Relaxed surfaces of CsP3Th2 (P-3m1)

Miller indices refer to the conventional cell with roughly a = 4.2 Å, c = 11.7 Å. A slab's termination, or an adsorbate's site, needn't be the most stable one. Unless it was free, the lattice is the bulk crystal's, which may come from another functional.

A (0001) slab (CsP3Th2), relaxed in r2SCAN+rVV10 with the first 3 atoms held:
6
Lattice="4.2624 0 0 -2.1312 3.6914 0 0 0 25.3808" pbc="T T F"
P 0 0 11.354
Th 0 2.461 13.15
P 2.131 1.23 14.517
P 0 2.461 8.266
Th 2.131 1.23 9.486
Cs 0 0 16.908
